Relaxed surfaces of Bi3RuO7 (C2221)

Miller indices refer to the conventional cell with roughly a = 7.9 Å, b = 10.8 Å, c = 7.6 Å. A slab's termination, or an adsorbate's site, needn't be the most stable one. Unless it was free, the lattice is the bulk crystal's, which may come from another functional.

A (011) slab with H2O added as an adsorbate (24 Bi, 2 H, 57 O and 8 Ru atoms), relaxed in r2SCAN with the first 25 atoms held:
91
Lattice="7.7841 0 0 0 13.0941 0 0 0 26.107" pbc="T T F"
O 3.901 10.441 6.164
O 2.523 7.976 6.321
O 5.408 7.967 6.36
O 1.199 1.194 6.458
O 6.236 1.133 6.697
O 0.046 10.923 6.924
O 3.838 4.468 6.989
Ru 3.904 8.851 7.114
Bi 5.808 11.982 7.107
Bi 2.12 11.736 7.161
Ru 7.768 2.172 7.298
Bi 4.274 2.27 7.287
Bi 2.08 5.707 7.33
Bi 7.43 8.825 7.282
Bi 5.586 5.7 7.489
O 6.165 3.414 7.794
O 1.232 3.593 7.772
O 3.957 12.95 8.008
O 7.765 6.434 8.091
O 5.53 9.78 8.161
O 2.542 9.893 8.292
O 3.872 7.105 8.367
O 0 1.641 9.047
O 6.473 12.234 9.231
O 1.544 12.297 9.33
O 3.915 2.391 9.37
O 0.011 8.968 9.432
O 2.279 5.513 9.604
O 5.277 5.397 9.685
Bi 3.552 0.04 10.15
Bi 1.792 3.331 10.065
Bi 5.945 3.266 10.247
Bi 0.261 6.612 10.221
Ru 7.772 0.099 10.327
Ru 3.891 6.71 10.264
Bi 1.856 10.019 10.323
Bi 5.951 10.123 10.259
O 0 4.415 10.743
O 2.408 7.875 10.709
O 5.204 7.955 10.705
O 3.903 10.991 10.65
O 1.452 1.021 11.229
O 6.45 1.042 11.316
O 7.776 11.719 11.562
O 3.885 6.038 12.108
O 2.555 3.63 12.272
O 5.334 3.608 12.377
O 3.831 0.186 12.935
O 0.029 6.685 12.995
O 1.338 9.81 12.963
O 6.322 9.828 12.972
Ru 3.877 4.524 13.273
Bi 2.004 1.334 13.416
Bi 2.062 7.586 13.406
Bi 5.769 7.651 13.381
Bi 4.176 11.039 13.398
Ru 7.774 11.025 13.395
Bi 5.655 1.282 13.58
Bi 7.463 4.551 13.554
O 6.167 12.192 14.034
O 1.337 12.361 14.033
O 5.474 5.379 14.323
O 3.925 8.704 14.287
O 2.542 5.492 14.381
O 7.71 2.197 14.468
O 3.862 2.922 14.454
O 7.761 10.614 15.316
O 6.43 7.776 15.413
O 1.629 7.921 15.517
O 3.859 11.207 15.475
O 0.052 4.822 15.647
O 5.089 0.992 15.797
O 2.248 1.222 15.89
Bi 1.709 12.013 16.2
Ru 3.904 2.422 16.271
Bi 5.991 11.894 16.337
Bi 3.553 8.867 16.438
Bi 0.363 2.256 16.514
Bi 1.951 5.719 16.524
Bi 6.002 5.912 16.554
Ru 0.015 8.841 16.565
O 7.713 0.09 16.782
O 5.27 3.491 16.839
O 3.943 6.749 16.752
O 2.454 3.563 16.937
O 6.378 9.74 17.321
O 1.485 9.761 17.31
O 0.004 7.305 17.564
O 3.827 1.827 18.412
H 3.171 2.529 18.584
H 4.668 2.233 18.674

A (011) slab with H2O added as an adsorbate (24 Bi, 2 H, 57 O and 8 Ru atoms), relaxed in r2SCAN with the first 25 atoms held:
91
Lattice="7.7841 0 0 0 13.0941 0 0 0 26.107" pbc="T T F"
O 3.901 10.441 6.164
O 2.523 7.976 6.321
O 5.408 7.967 6.36
O 1.199 1.194 6.458
O 6.236 1.133 6.697
O 0.046 10.923 6.924
O 3.838 4.468 6.989
Ru 3.904 8.851 7.114
Bi 5.808 11.982 7.107
Bi 2.12 11.736 7.161
Ru 7.768 2.172 7.298
Bi 4.274 2.27 7.287
Bi 2.08 5.707 7.33
Bi 7.43 8.825 7.282
Bi 5.586 5.7 7.489
O 6.165 3.414 7.794
O 1.232 3.593 7.772
O 3.957 12.95 8.008
O 7.765 6.434 8.091
O 5.53 9.78 8.161
O 2.542 9.893 8.292
O 3.872 7.105 8.367
O 0 1.641 9.047
O 6.473 12.234 9.231
O 1.544 12.297 9.33
O 3.907 2.381 9.37
O 7.783 8.934 9.445
O 2.283 5.494 9.594
O 5.29 5.414 9.691
Bi 1.779 3.314 10.044
Bi 3.559 0.037 10.163
Bi 0.25 6.631 10.217
Ru 0.002 0.094 10.306
Bi 5.938 3.288 10.267
Ru 3.876 6.695 10.272
Bi 1.855 10.018 10.337
Bi 5.927 10.115 10.274
O 2.376 7.848 10.701
O 0.004 4.392 10.794
O 5.168 7.95 10.765
O 3.904 10.992 10.772
O 1.471 1.007 11.207
O 6.463 1.065 11.298
O 0.012 11.681 11.503
O 3.841 6.002 12.103
O 2.584 3.553 12.235
O 5.367 3.675 12.443
O 1.21 9.67 12.803
O 3.865 0.241 12.949
O 7.599 6.795 12.947
O 6.223 9.823 12.93
Ru 3.8 4.5 13.295
Ru 7.743 10.981 13.321
Bi 2.028 1.347 13.417
Bi 1.965 7.642 13.369
Bi 5.657 7.701 13.426
Bi 5.738 1.279 13.511
Bi 7.401 4.596 13.563
Bi 4.315 11.182 13.563
O 6.244 12.244 13.775
O 1.346 12.269 13.967
O 2.376 5.397 14.34
O 7.763 2.283 14.403
O 5.371 5.419 14.402
O 3.75 2.919 14.466
O 3.639 8.823 14.469
O 0.04 10.404 15.167
O 1.114 7.571 15.317
O 6.169 7.973 15.573
O 7.643 4.713 15.743
O 4.304 11.334 15.74
O 5.093 1.073 15.79
O 2.149 1.131 15.851
Bi 1.405 11.883 16.13
Ru 3.716 2.389 16.331
Ru 0.061 8.749 16.428
Bi 0.332 2.311 16.468
Bi 1.795 5.749 16.474
Bi 5.75 5.771 16.558
Bi 3.87 8.96 16.556
O 7.472 13.039 16.644
O 3.759 6.785 16.678
O 2.212 3.506 16.788
O 4.935 3.65 16.89
O 1.755 9.513 17.011
Bi 5.449 12.539 17.085
O 6.735 10.031 17.54
O 7.751 7.419 17.642
O 3.778 1.429 18.083
H 6.779 9.711 18.449
H 4.186 2.028 18.718

A (011) slab with NH3 added as an adsorbate (24 Bi, 3 H, 1 N, 56 O and 8 Ru atoms), relaxed in r2SCAN with the first 25 atoms held:
92
Lattice="7.7841 0 0 0 13.0941 0 0 0 26.107" pbc="T T F"
O 3.901 10.441 6.164
O 2.523 7.976 6.321
O 5.408 7.967 6.36
O 1.199 1.194 6.458
O 6.236 1.133 6.697
O 0.046 10.923 6.924
O 3.838 4.468 6.989
Ru 3.904 8.851 7.114
Bi 5.808 11.982 7.107
Bi 2.12 11.736 7.161
Ru 7.768 2.172 7.298
Bi 4.274 2.27 7.287
Bi 2.08 5.707 7.33
Bi 7.43 8.825 7.282
Bi 5.586 5.7 7.489
O 6.165 3.414 7.794
O 1.232 3.593 7.772
O 3.957 12.95 8.008
O 7.765 6.434 8.091
O 5.53 9.78 8.161
O 2.542 9.893 8.292
O 3.872 7.105 8.367
O 0 1.641 9.047
O 6.473 12.234 9.231
O 1.544 12.297 9.33
O 3.912 2.389 9.369
O 0.011 8.966 9.432
O 2.278 5.512 9.604
O 5.276 5.396 9.685
Bi 3.553 0.039 10.149
Bi 1.789 3.329 10.064
Bi 5.943 3.264 10.247
Bi 0.258 6.611 10.22
Ru 7.773 0.101 10.328
Ru 3.89 6.708 10.265
Bi 1.856 10.018 10.323
Bi 5.95 10.123 10.259
O 7.781 4.414 10.742
O 2.407 7.873 10.709
O 5.204 7.952 10.708
O 3.903 10.99 10.654
O 1.454 1.023 11.228
O 6.452 1.044 11.313
O 7.775 11.719 11.56
O 3.879 6.032 12.106
O 2.547 3.619 12.272
O 5.329 3.605 12.378
O 3.844 0.194 12.94
O 0.021 6.683 12.994
O 1.328 9.8 12.953
O 6.314 9.829 12.967
Ru 3.87 4.513 13.275
Bi 2.016 1.351 13.416
Bi 2.058 7.58 13.398
Bi 5.765 7.651 13.383
Bi 4.179 11.045 13.398
Ru 7.77 11.022 13.39
Bi 5.655 1.29 13.591
Bi 7.461 4.553 13.555
O 6.172 12.191 14.035
O 1.341 12.352 14.024
O 5.465 5.374 14.326
O 3.915 8.707 14.28
O 3.849 2.912 14.445
O 2.526 5.485 14.375
O 7.743 2.201 14.476
O 7.757 10.603 15.309
O 6.421 7.774 15.418
O 1.624 7.913 15.511
O 3.878 11.213 15.479
O 0.038 4.82 15.648
O 5.108 0.994 15.806
O 2.259 1.187 15.911
Bi 1.708 12.007 16.178
Ru 3.903 2.41 16.295
Bi 6.011 11.879 16.331
Bi 3.55 8.863 16.431
Bi 0.384 2.268 16.519
Bi 1.942 5.717 16.514
Bi 5.985 5.901 16.555
Ru 0.016 8.833 16.566
O 3.932 6.745 16.743
O 7.729 0.079 16.808
O 5.247 3.526 16.809
O 2.431 3.545 16.883
O 1.492 9.746 17.31
O 6.386 9.743 17.334
O 0.006 7.304 17.573
N 3.937 1.673 18.338
H 3.64 0.71 18.451
H 4.887 1.77 18.681
H 3.326 2.282 18.874

A (011) slab with NH3 added as an adsorbate (24 Bi, 3 H, 1 N, 56 O and 8 Ru atoms, net moment 2 μB), relaxed in r2SCAN with the first 25 atoms held:
92
Lattice="7.7841 0 0 0 13.0941 0 0 0 26.107" pbc="T T F"
O 3.901 10.441 6.164
O 2.523 7.976 6.321
O 5.408 7.967 6.36
O 1.199 1.194 6.458
O 6.236 1.133 6.697
O 0.046 10.923 6.924
O 3.838 4.468 6.989
Ru 3.904 8.851 7.114
Bi 5.808 11.982 7.107
Bi 2.12 11.736 7.161
Ru 7.768 2.172 7.298
Bi 4.274 2.27 7.287
Bi 2.08 5.707 7.33
Bi 7.43 8.825 7.282
Bi 5.586 5.7 7.489
O 6.165 3.414 7.794
O 1.232 3.593 7.772
O 3.957 12.95 8.008
O 7.765 6.434 8.091
O 5.53 9.78 8.161
O 2.542 9.893 8.292
O 3.872 7.105 8.367
O 0 1.641 9.047
O 6.473 12.234 9.231
O 1.544 12.297 9.33
O 3.919 2.387 9.369
O 0.007 8.96 9.437
O 2.278 5.504 9.601
O 5.263 5.397 9.681
Bi 3.563 0.031 10.141
Bi 1.776 3.342 10.085
Bi 5.93 3.262 10.237
Bi 0.268 6.632 10.231
Ru 7.739 0.088 10.319
Ru 3.871 6.696 10.257
Bi 1.857 10.016 10.327
Bi 5.94 10.104 10.274
O 2.384 7.86 10.704
O 5.181 7.954 10.709
O 3.912 10.995 10.665
O 7.781 4.417 10.758
O 6.403 1.031 11.235
O 1.42 1.03 11.289
O 7.731 11.722 11.566
O 3.841 5.987 12.073
O 5.224 3.532 12.339
O 2.452 3.6 12.396
O 3.821 0.236 12.943
O 1.334 9.828 12.933
O 6.314 9.765 12.919
O 0.028 6.73 12.957
Ru 3.867 4.527 13.278
Bi 5.705 7.614 13.333
Bi 1.948 1.288 13.361
Ru 7.719 10.995 13.39
Bi 1.993 7.689 13.518
Bi 4.16 11.076 13.458
Bi 5.663 1.304 13.596
Bi 7.521 4.577 13.567
O 6.114 12.146 14.012
O 1.236 12.358 14.073
O 5.471 5.324 14.241
O 2.591 5.585 14.424
O 3.995 8.777 14.425
O 4.015 2.929 14.535
O 7.751 2.285 14.589
O 6.427 7.616 15.324
O 7.756 10.473 15.265
O 3.765 11.352 15.513
O 0.064 4.987 15.629
O 1.469 7.959 15.597
O 5.109 0.971 15.738
Bi 1.514 11.824 16.247
Ru 3.712 2.352 16.285
O 2.309 1.141 16.393
Bi 5.793 12.139 16.413
Bi 1.948 5.806 16.507
Ru 7.588 8.797 16.532
Bi 0.349 2.316 16.636
O 2.22 3.587 16.572
Bi 6.007 5.917 16.581
Bi 3.847 8.974 16.564
O 7.714 0.117 16.794
O 4.037 6.881 16.798
O 5.888 9.533 17.09
O 7.493 7.246 17.582
O 0.88 9.829 17.573
O 4.637 2.819 17.652
H 5.02 1.07 18.561
N 5.085 0.069 18.752
H 4.24 12.876 19.23
H 5.864 13.002 19.379

A (011) slab with NH3 added as an adsorbate (24 Bi, 3 H, 1 N, 56 O and 8 Ru atoms, net moment 2 μB), relaxed in r2SCAN with the first 25 atoms held:
92
Lattice="7.7841 0 0 0 13.0941 0 0 0 26.107" pbc="T T F"
O 3.901 10.441 6.164
O 2.523 7.976 6.321
O 5.408 7.967 6.36
O 1.199 1.194 6.458
O 6.236 1.133 6.697
O 0.046 10.923 6.924
O 3.838 4.468 6.989
Ru 3.904 8.851 7.114
Bi 5.808 11.982 7.107
Bi 2.12 11.736 7.161
Ru 7.768 2.172 7.298
Bi 4.274 2.27 7.287
Bi 2.08 5.707 7.33
Bi 7.43 8.825 7.282
Bi 5.586 5.7 7.489
O 6.165 3.414 7.794
O 1.232 3.593 7.772
O 3.957 12.95 8.008
O 7.765 6.434 8.091
O 5.53 9.78 8.161
O 2.542 9.893 8.292
O 3.872 7.105 8.367
O 0 1.641 9.047
O 6.473 12.234 9.231
O 1.544 12.297 9.33
O 3.918 2.382 9.37
O 0.008 8.955 9.434
O 2.28 5.51 9.601
O 5.272 5.405 9.685
Bi 3.572 0.032 10.145
Bi 1.786 3.338 10.07
Bi 5.938 3.27 10.248
Bi 0.255 6.623 10.226
Ru 7.741 0.091 10.323
Ru 3.874 6.702 10.261
Bi 1.849 10.024 10.319
Bi 5.94 10.106 10.271
O 3.906 10.98 10.647
O 2.392 7.871 10.703
O 5.188 7.953 10.728
O 0.004 4.414 10.755
O 6.412 1.041 11.234
O 1.433 1.036 11.266
O 7.728 11.736 11.588
O 3.834 5.996 12.078
O 2.533 3.544 12.346
O 5.308 3.593 12.384
O 3.819 0.309 12.9
O 1.305 9.809 12.935
O 7.757 6.751 12.988
O 6.277 9.814 12.958
Bi 1.971 1.338 13.323
Ru 3.871 4.539 13.289
Bi 2.014 7.641 13.428
Bi 5.695 7.667 13.358
Bi 4.129 11.017 13.426
Ru 7.735 11.007 13.422
Bi 5.654 1.33 13.602
Bi 7.45 4.592 13.583
O 6.128 12.155 14.095
O 1.294 12.346 14.051
O 3.876 8.818 14.227
O 5.422 5.382 14.294
O 2.544 5.535 14.386
O 4.018 2.924 14.521
O 7.706 2.343 14.595
O 7.762 10.519 15.31
O 6.325 7.806 15.423
O 1.56 7.924 15.532
O 3.772 11.371 15.463
O 7.754 5.027 15.647
O 5.102 0.986 15.746
Bi 1.595 11.929 16.216
Ru 3.7 2.35 16.274
Bi 5.819 12.112 16.322
O 2.297 1.126 16.421
O 2.162 3.556 16.511
Bi 1.901 5.75 16.504
Bi 3.502 8.924 16.55
Bi 0.295 2.312 16.637
Bi 5.992 6.039 16.608
Ru 7.716 8.852 16.584
O 7.681 0.122 16.67
O 3.912 6.869 16.848
O 1.385 9.673 17.439
O 6.323 9.7 17.382
O 4.619 2.926 17.585
O 7.619 7.251 17.573
H 5.181 9.156 19.005
N 4.199 8.928 19.17
H 4.14 7.984 19.53
H 3.813 9.557 19.862

A (011) slab with NH3 added as an adsorbate (24 Bi, 3 H, 1 N, 56 O and 8 Ru atoms), relaxed in r2SCAN with the first 25 atoms held:
92
Lattice="7.7841 0 0 0 13.0941 0 0 0 26.107" pbc="T T F"
O 3.901 10.441 6.164
O 2.523 7.976 6.321
O 5.408 7.967 6.36
O 1.199 1.194 6.458
O 6.236 1.133 6.697
O 0.046 10.923 6.924
O 3.838 4.468 6.989
Ru 3.904 8.851 7.114
Bi 5.808 11.982 7.107
Bi 2.12 11.736 7.161
Ru 7.768 2.172 7.298
Bi 4.274 2.27 7.287
Bi 2.08 5.707 7.33
Bi 7.43 8.825 7.282
Bi 5.586 5.7 7.489
O 6.165 3.414 7.794
O 1.232 3.593 7.772
O 3.957 12.95 8.008
O 7.765 6.434 8.091
O 5.53 9.78 8.161
O 2.542 9.893 8.292
O 3.872 7.105 8.367
O 0 1.641 9.047
O 6.473 12.234 9.231
O 1.544 12.297 9.33
O 3.915 2.385 9.369
O 0.011 8.962 9.433
O 2.281 5.512 9.606
O 5.278 5.396 9.687
Bi 3.551 0.041 10.147
Bi 1.796 3.333 10.061
Bi 5.951 3.261 10.249
Bi 0.259 6.613 10.221
Ru 7.769 0.101 10.325
Ru 3.893 6.701 10.271
Bi 1.856 10.017 10.322
Bi 5.95 10.122 10.26
O 0.002 4.411 10.746
O 2.406 7.869 10.719
O 5.205 7.953 10.718
O 3.903 10.986 10.655
O 1.457 1.021 11.214
O 6.451 1.054 11.312
O 7.768 11.723 11.559
O 3.9 6.016 12.105
O 2.581 3.612 12.283
O 5.359 3.581 12.399
O 3.798 0.241 12.927
O 0.053 6.732 12.991
O 1.356 9.83 12.964
O 6.332 9.823 12.951
Ru 3.902 4.497 13.302
Bi 1.994 1.372 13.387
Bi 2.079 7.597 13.391
Bi 5.78 7.663 13.355
Bi 4.165 11.045 13.393
Ru 7.774 11.035 13.389
Bi 5.615 1.337 13.587
Bi 7.488 4.57 13.57
O 6.141 12.174 14.042
O 1.302 12.394 14.025
O 5.506 5.378 14.329
O 3.958 8.765 14.275
O 2.56 5.492 14.383
O 7.642 2.285 14.503
O 3.924 2.935 14.491
O 7.781 10.622 15.312
O 6.461 7.805 15.396
O 1.668 7.928 15.517
O 3.791 11.248 15.462
O 0.082 4.866 15.66
O 5.01 0.92 15.805
O 2.196 1.24 15.804
Bi 1.682 12.029 16.189
Bi 5.973 11.924 16.303
Ru 3.789 2.272 16.369
Bi 3.57 8.902 16.427
Bi 0.323 2.309 16.529
Bi 2 5.74 16.514
Bi 6.06 5.996 16.554
Ru 0.044 8.865 16.557
O 7.66 0.144 16.736
O 3.979 6.79 16.736
O 5.374 3.444 16.899
O 2.471 3.539 16.898
O 6.411 9.732 17.331
O 1.51 9.788 17.305
O 0.042 7.313 17.551
H 5.337 3.368 17.862
N 3.775 1.56 18.189
H 4.254 0.711 18.448
H 3.064 1.837 18.85

A (011) slab with NH3 added as an adsorbate (24 Bi, 3 H, 1 N, 56 O and 8 Ru atoms), relaxed in r2SCAN with the first 25 atoms held:
92
Lattice="7.7841 0 0 0 13.0941 0 0 0 26.107" pbc="T T F"
O 3.901 10.441 6.164
O 2.523 7.976 6.321
O 5.408 7.967 6.36
O 1.199 1.194 6.458
O 6.236 1.133 6.697
O 0.046 10.923 6.924
O 3.838 4.468 6.989
Ru 3.904 8.851 7.114
Bi 5.808 11.982 7.107
Bi 2.12 11.736 7.161
Ru 7.768 2.172 7.298
Bi 4.274 2.27 7.287
Bi 2.08 5.707 7.33
Bi 7.43 8.825 7.282
Bi 5.586 5.7 7.489
O 6.165 3.414 7.794
O 1.232 3.593 7.772
O 3.957 12.95 8.008
O 7.765 6.434 8.091
O 5.53 9.78 8.161
O 2.542 9.893 8.292
O 3.872 7.105 8.367
O 0 1.641 9.047
O 6.473 12.234 9.231
O 1.544 12.297 9.33
O 3.913 2.389 9.369
O 0.012 8.965 9.432
O 2.277 5.512 9.605
O 5.276 5.396 9.685
Bi 3.552 0.039 10.149
Bi 1.788 3.327 10.063
Bi 5.942 3.263 10.248
Bi 0.259 6.61 10.22
Ru 7.772 0.101 10.328
Ru 3.89 6.708 10.265
Bi 1.856 10.017 10.323
Bi 5.95 10.122 10.258
O 7.781 4.414 10.742
O 2.407 7.873 10.709
O 5.203 7.952 10.709
O 3.904 10.989 10.653
O 1.454 1.023 11.229
O 6.453 1.045 11.315
O 7.775 11.719 11.558
O 3.878 6.032 12.107
O 2.545 3.618 12.273
O 5.327 3.606 12.378
O 3.847 0.192 12.945
O 0.018 6.673 12.994
O 1.319 9.795 12.951
O 6.307 9.833 12.967
Ru 3.867 4.512 13.276
Bi 2.018 1.349 13.418
Bi 2.056 7.577 13.395
Bi 5.762 7.649 13.38
Bi 4.185 11.047 13.394
Ru 7.768 11.024 13.387
Bi 5.656 1.294 13.598
Bi 7.461 4.55 13.552
O 6.172 12.196 14.033
O 1.343 12.347 14.023
O 5.463 5.377 14.325
O 3.91 8.692 14.276
O 3.846 2.911 14.447
O 2.521 5.483 14.374
O 7.746 2.186 14.476
O 7.753 10.605 15.308
O 6.42 7.779 15.417
O 1.618 7.912 15.508
O 3.884 11.192 15.476
O 0.033 4.809 15.647
O 5.119 1.013 15.818
O 2.264 1.188 15.91
Bi 1.709 11.994 16.176
Ru 3.897 2.415 16.3
Bi 6.013 11.868 16.336
Bi 3.548 8.855 16.425
Bi 0.389 2.256 16.521
Bi 1.934 5.711 16.513
Bi 5.977 5.897 16.549
Ru 0.014 8.832 16.563
O 3.926 6.731 16.738
O 7.739 0.063 16.823
O 5.219 3.551 16.829
O 2.413 3.547 16.885
O 6.386 9.749 17.332
O 1.493 9.752 17.301
O 0.007 7.314 17.578
N 3.928 1.726 18.358
H 3.4 0.881 18.545
H 4.891 1.593 18.643
H 3.529 2.491 18.892

A (011) slab with NH3 added as an adsorbate (24 Bi, 3 H, 1 N, 56 O and 8 Ru atoms), relaxed in r2SCAN with the first 25 atoms held:
92
Lattice="7.7841 0 0 0 13.0941 0 0 0 26.107" pbc="T T F"
O 3.901 10.441 6.164
O 2.523 7.976 6.321
O 5.408 7.967 6.36
O 1.199 1.194 6.458
O 6.236 1.133 6.697
O 0.046 10.923 6.924
O 3.838 4.468 6.989
Ru 3.904 8.851 7.114
Bi 5.808 11.982 7.107
Bi 2.12 11.736 7.161
Ru 7.768 2.172 7.298
Bi 4.274 2.27 7.287
Bi 2.08 5.707 7.33
Bi 7.43 8.825 7.282
Bi 5.586 5.7 7.489
O 6.165 3.414 7.794
O 1.232 3.593 7.772
O 3.957 12.95 8.008
O 7.765 6.434 8.091
O 5.53 9.78 8.161
O 2.542 9.893 8.292
O 3.872 7.105 8.367
O 0 1.641 9.047
O 6.473 12.234 9.231
O 1.544 12.297 9.33
O 3.915 2.386 9.369
O 0.01 8.96 9.434
O 2.281 5.512 9.606
O 5.278 5.397 9.686
Bi 3.551 0.042 10.147
Bi 1.797 3.334 10.063
Bi 5.952 3.262 10.248
Bi 0.261 6.615 10.221
Ru 7.768 0.1 10.325
Ru 3.892 6.701 10.27
Bi 1.856 10.018 10.322
Bi 5.949 10.122 10.261
O 0.002 4.412 10.748
O 2.405 7.869 10.715
O 5.204 7.954 10.717
O 3.901 10.986 10.658
O 1.455 1.021 11.213
O 6.45 1.052 11.308
O 7.767 11.724 11.562
O 3.899 6.018 12.105
O 2.58 3.613 12.28
O 5.358 3.582 12.399
O 3.791 0.235 12.936
O 6.34 9.815 12.948
O 0.05 6.732 12.992
O 1.364 9.835 12.97
Ru 3.9 4.497 13.302
Bi 1.983 1.368 13.39
Bi 2.081 7.595 13.395
Bi 5.779 7.667 13.355
Ru 7.772 11.031 13.395
Bi 4.151 11.053 13.395
Bi 5.613 1.339 13.587
Bi 7.485 4.57 13.571
O 6.136 12.17 14.039
O 1.294 12.395 14.034
O 5.504 5.377 14.331
O 3.953 8.762 14.278
O 2.559 5.493 14.383
O 7.64 2.282 14.507
O 3.916 2.943 14.494
O 7.777 10.616 15.315
O 6.456 7.806 15.397
O 1.669 7.92 15.518
O 3.776 11.257 15.463
O 0.076 4.864 15.663
O 5.019 0.921 15.796
O 2.187 1.228 15.799
Bi 1.682 12.031 16.205
Bi 5.963 11.932 16.301
Ru 3.772 2.255 16.365
Bi 3.571 8.904 16.432
Bi 0.32 2.306 16.538
Bi 1.993 5.741 16.515
Bi 6.055 5.997 16.552
Ru 0.045 8.861 16.558
O 3.974 6.793 16.748
O 7.65 0.143 16.751
O 5.339 3.433 16.928
O 2.447 3.517 16.909
O 6.421 9.721 17.344
O 1.517 9.775 17.306
O 0.048 7.296 17.54
H 5.275 3.418 17.891
N 3.734 1.485 18.175
H 4.575 1.045 18.528
H 3.291 2.036 18.9

A (011) slab with OH added as an adsorbate (24 Bi, 1 H, 57 O and 8 Ru atoms, net moment 1 μB), relaxed in r2SCAN with the first 44 atoms held:
90
Lattice="7.7841 0 0 0 13.0941 0 0 0 26.107" pbc="T T F"
O 3.891 10.397 6.139
O 2.505 7.946 6.344
O 5.401 7.949 6.378
O 1.2 1.121 6.577
O 6.233 1.115 6.77
O 3.861 4.484 6.98
O 0.031 10.948 6.984
Ru 3.901 8.85 7.123
Bi 5.8 12.006 7.126
Bi 2.103 11.75 7.168
Bi 4.271 2.276 7.303
Bi 2.104 5.775 7.313
Bi 7.415 8.83 7.292
Ru 7.781 2.163 7.369
Bi 5.594 5.689 7.499
O 6.173 3.414 7.811
O 1.248 3.558 7.79
O 3.934 12.958 8.008
O 0.03 6.473 8.084
O 5.512 9.769 8.174
O 2.549 9.896 8.299
O 3.862 7.093 8.37
O 7.765 1.711 9.165
O 6.419 12.277 9.248
O 1.542 12.325 9.312
O 3.892 2.372 9.565
O 0 8.939 9.578
O 5.203 5.353 9.716
O 2.348 5.467 9.741
Bi 1.832 3.299 10.135
Bi 5.952 3.227 10.239
Bi 3.551 0.103 10.267
Ru 7.775 0.103 10.267
Bi 0.341 6.65 10.267
Ru 3.901 6.65 10.267
Bi 5.952 10.074 10.294
Bi 1.832 10.001 10.398
O 2.348 7.834 10.792
O 5.203 7.948 10.817
O 0 4.362 10.955
O 3.892 10.929 10.969
O 1.544 1.004 11.197
O 6.473 1.067 11.295
O 0 11.659 11.479
O 3.906 5.98 12.103
O 2.507 3.588 12.322
O 5.31 3.557 12.365
O 3.881 0.232 12.898
O 0.065 6.741 12.914
O 1.312 9.762 12.911
O 6.302 9.792 12.878
Ru 3.884 4.471 13.289
Bi 5.744 7.639 13.316
Bi 2.047 1.359 13.449
Ru 7.747 10.983 13.378
Bi 4.176 11.07 13.428
Bi 7.563 4.549 13.509
Bi 2.023 7.642 13.524
Bi 5.689 1.338 13.562
O 6.157 12.159 14.042
O 1.333 12.304 13.999
O 5.482 5.308 14.302
O 3.887 2.85 14.416
O 2.546 5.472 14.404
O 4.034 8.743 14.419
O 0.021 2.3 14.48
O 6.555 7.67 15.303
O 7.727 10.51 15.254
O 1.51 7.903 15.632
O 3.856 11.292 15.579
O 5.14 0.949 15.721
O 0.108 4.858 15.658
O 2.298 1.134 15.877
Bi 1.635 11.979 16.152
Bi 5.895 12.069 16.329
Ru 3.903 2.334 16.357
Bi 0.463 2.3 16.534
Bi 1.99 5.741 16.515
Bi 5.939 5.698 16.461
Bi 3.895 8.924 16.545
Ru 7.629 8.696 16.596
O 7.729 0.153 16.656
O 2.469 3.556 16.728
O 4.028 6.77 16.667
O 5.27 3.497 16.792
O 5.927 9.472 17.11
O 0.881 9.819 17.485
O 7.581 7.289 17.657
O 3.86 1.498 18.106
H 4.428 2.004 18.698

A (011) slab (24 Bi, 56 O and 8 Ru atoms), relaxed in r2SCAN with the first 44 atoms held:
88
Lattice="7.7841 0 0 0 13.0941 0 0 0 26.107" pbc="T T F"
O 3.891 10.397 6.139
O 2.505 7.946 6.344
O 5.401 7.949 6.378
O 1.2 1.121 6.577
O 6.233 1.115 6.77
O 3.861 4.484 6.98
O 0.031 10.948 6.984
Ru 3.901 8.85 7.123
Bi 5.8 12.006 7.126
Bi 2.103 11.75 7.168
Bi 4.271 2.276 7.303
Bi 2.104 5.775 7.313
Bi 7.415 8.83 7.292
Ru 7.781 2.163 7.369
Bi 5.594 5.689 7.499
O 6.173 3.414 7.811
O 1.248 3.558 7.79
O 3.934 12.958 8.008
O 0.03 6.473 8.084
O 5.512 9.769 8.174
O 2.549 9.896 8.299
O 3.862 7.093 8.37
O 7.765 1.711 9.165
O 6.419 12.277 9.248
O 1.542 12.325 9.312
O 3.892 2.372 9.565
O 0 8.939 9.578
O 5.203 5.353 9.716
O 2.348 5.467 9.741
Bi 1.832 3.299 10.135
Bi 5.952 3.227 10.239
Bi 3.551 0.103 10.267
Ru 7.775 0.103 10.267
Bi 0.341 6.65 10.267
Ru 3.901 6.65 10.267
Bi 5.952 10.074 10.294
Bi 1.832 10.001 10.398
O 2.348 7.834 10.792
O 5.203 7.948 10.817
O 0 4.362 10.955
O 3.892 10.929 10.969
O 1.544 1.004 11.197
O 6.473 1.067 11.295
O 0 11.659 11.479
O 3.924 5.984 12.099
O 2.513 3.593 12.316
O 5.292 3.507 12.359
O 3.888 0.243 12.885
O 0.087 6.753 12.918
O 1.351 9.783 12.894
O 6.335 9.789 12.894
Ru 3.912 4.498 13.274
Bi 5.756 7.603 13.341
Bi 2.033 1.324 13.437
Bi 4.194 11.028 13.428
Ru 7.776 10.994 13.356
Bi 5.716 1.298 13.541
Bi 7.558 4.561 13.544
Bi 2.055 7.643 13.508
O 6.19 12.165 14.039
O 1.344 12.319 13.989
O 5.502 5.295 14.266
O 3.881 2.872 14.435
O 2.617 5.514 14.421
O 4.049 8.777 14.414
O 0.01 2.292 14.486
O 0.009 10.529 15.246
O 6.529 7.596 15.312
O 1.548 7.948 15.592
O 3.885 11.337 15.552
O 0.162 4.897 15.661
O 5.15 0.996 15.779
O 2.328 1.193 15.921
Bi 1.63 11.91 16.182
Ru 3.922 2.456 16.256
Bi 5.91 12.062 16.32
Bi 0.475 2.286 16.54
Bi 2.025 5.814 16.531
Ru 7.679 8.801 16.514
Bi 6.085 5.882 16.582
Bi 3.909 8.97 16.56
O 7.77 0.136 16.681
O 4.091 6.856 16.741
O 2.49 3.583 16.831
O 5.961 9.576 17.011
O 5.185 3.328 17.136
O 0.975 9.859 17.514
O 7.6 7.286 17.583
